Relaxed point defects in In6ZnAl2SnN10 (P21)

Each is one defect in a periodic cell, named by the atoms that it adds and removes. Nearby atoms may have rearranged, and its site needn't be the most stable one. Unless it was free, the lattice is the bulk crystal's, which may come from another functional.

One N vacancy (Al16In48N79Sn8Zn8), relaxed in r2SCAN:
159
Lattice="11.8471 0 0.012 -17.7707 -11.0443 -0.018 -17.7731 -11.0443 -17.0996" pbc="T T T"
N -30.75 -19.912 -17.069
N -24.72 -19.921 -17.089
N -22.617 -17.162 -17.094
N -16.713 -17.163 -17.091
N -16.704 -11.636 -17.091
N -10.791 -11.632 -17.085
In -24.699 -16.575 -17.043
In -18.793 -16.588 -17.022
In -12.859 -11.029 -17.026
In -6.939 -11.045 -17.022
N -27.622 -20.037 -15.404
Sn -25.712 -19.305 -15.389
Sn -19.989 -19.331 -15.372
N -21.706 -14.492 -15.397
N -15.78 -14.497 -15.391
Sn -19.785 -13.79 -15.384
Sn -13.842 -13.83 -15.379
Zn -15.834 -16.569 -15.334
Zn -21.737 -16.529 -15.336
Zn -15.826 -11.388 -15.329
Zn -9.904 -11.044 -15.327
N -25.681 -17.233 -15.221
N -19.772 -17.246 -15.207
N -13.841 -11.736 -15.208
N -7.904 -11.714 -15.201
N -22.905 -17.156 -13.78
N -16.997 -17.146 -13.765
N -16.981 -11.637 -13.757
N -11.08 -11.616 -13.762
N -12.96 -9.138 -13.776
N -6.939 -9.136 -13.759
In -28.727 -19.3 -13.71
In -22.73 -19.288 -13.692
Al -24.707 -16.588 -13.716
Al -18.797 -16.592 -13.71
N -18.844 -14.668 -13.746
N -12.898 -14.672 -13.736
In -10.915 -13.764 -13.661
Al -12.874 -11.052 -13.701
Al -6.932 -11.059 -13.704
In -16.851 -13.826 -13.646
N -25.586 -17.162 -12.139
N -19.67 -17.159 -12.126
In -21.749 -16.564 -12.052
N -13.746 -11.64 -12.123
N -7.817 -11.624 -12.126
In -15.829 -16.587 -12.048
In -19.743 -13.795 -11.961
In -13.812 -13.807 -11.955
In -15.823 -11.055 -12.031
In -9.91 -11.038 -12.049
In -7.888 -8.283 -11.963
In -1.959 -8.279 -11.949
N -21.804 -14.404 -11.838
N -15.874 -14.417 -11.819
N -9.961 -8.873 -11.847
N -4.031 -8.888 -11.836
N -22.651 -17.429 -10.302
N -16.728 -17.43 -10.289
In -24.62 -16.572 -10.279
In -18.695 -16.57 -10.274
N -18.558 -14.4 -10.279
N -12.631 -14.403 -10.27
Al -16.761 -13.793 -10.261
Al -10.836 -13.788 -10.26
N -16.732 -11.909 -10.288
N -10.799 -11.905 -10.29
In -12.769 -11.053 -10.267
In -6.852 -11.049 -10.26
N -12.63 -8.884 -10.275
N -6.711 -8.88 -10.273
Al -10.834 -8.267 -10.267
Al -4.918 -8.265 -10.261
N -21.798 -14.399 -8.708
N -15.875 -14.399 -8.698
N -9.951 -8.877 -8.7
N -4.026 -8.878 -8.701
In -21.738 -16.567 -8.568
In -19.725 -13.806 -8.552
In -15.814 -11.046 -8.558
In -9.891 -11.044 -8.555
In -13.801 -13.807 -8.546
In -7.878 -8.283 -8.544
In -1.952 -8.283 -8.538
In 1.956 -5.523 -8.541
N -13.741 -11.638 -8.414
N -7.818 -11.637 -8.407
N -7.817 -6.116 -8.408
N -1.894 -6.116 -8.402
N -18.812 -14.671 -6.829
N -12.886 -14.671 -6.823
In -16.844 -13.813 -6.84
In -10.919 -13.813 -6.836
N -16.984 -11.643 -6.84
N -11.06 -11.643 -6.837
Al -12.856 -11.03 -6.844
Al -6.932 -11.029 -6.839
N -12.889 -9.147 -6.822
N -6.962 -9.146 -6.819
In -10.918 -8.292 -6.835
In -4.993 -8.292 -6.831
N -5.135 -6.124 -6.831
N 0.787 -6.123 -6.823
Al -6.931 -5.509 -6.839
Al -1.009 -5.51 -6.832
N -13.738 -11.649 -5.284
N -7.814 -11.649 -5.279
N -7.814 -6.127 -5.279
N -1.891 -6.128 -5.271
In -15.802 -11.046 -5.151
In -19.71 -13.812 -5.069
In -13.785 -13.813 -5.064
In -9.879 -11.044 -5.146
In -7.862 -8.29 -5.057
In -3.955 -5.523 -5.141
In 1.969 -5.522 -5.134
N -9.948 -8.878 -4.976
N -4.024 -8.879 -4.968
In -1.936 -8.29 -5.045
N -4.025 -3.355 -4.976
N 1.9 -3.355 -4.97
N -16.711 -11.909 -3.361
N -10.782 -11.906 -3.359
In -12.775 -11.027 -3.442
In -6.856 -11.025 -3.437
Al -10.833 -8.302 -3.397
Al -4.916 -8.299 -3.398
N -4.863 -6.385 -3.353
N 1.062 -6.386 -3.351
In -6.854 -5.499 -3.438
In -0.928 -5.499 -3.43
Al 1.014 -2.783 -3.394
Al 6.937 -2.778 -3.387
N -12.626 -8.876 -3.339
N -6.706 -8.874 -3.337
N 5.144 -3.35 -3.33
N -0.78 -3.349 -3.335
N -3.938 -8.961 -1.88
N -9.869 -8.95 -1.874
N -3.938 -3.435 -1.892
N 1.989 -3.444 -1.889
Zn -7.868 -8.286 -1.776
Zn -1.937 -8.287 -1.763
Zn -1.946 -2.765 -1.772
Zn 3.981 -2.769 -1.768
N -13.836 -11.761 -1.714
N -7.919 -11.753 -1.71
Sn -15.747 -11.039 -1.743
Sn -9.836 -11.027 -1.727
N -7.914 -6.24 -1.712
N -1.992 -6.237 -1.71
Sn -3.901 -5.507 -1.731
Sn 2.014 -5.523 -1.717
In -10.88 -8.283 -0.06
In -4.893 -8.264 -0.078
In 0.996 -2.793 -0.088
In 6.934 -2.751 -0.07
N -1.072 -3.369 -0.003
N 4.867 -3.369 -0.005
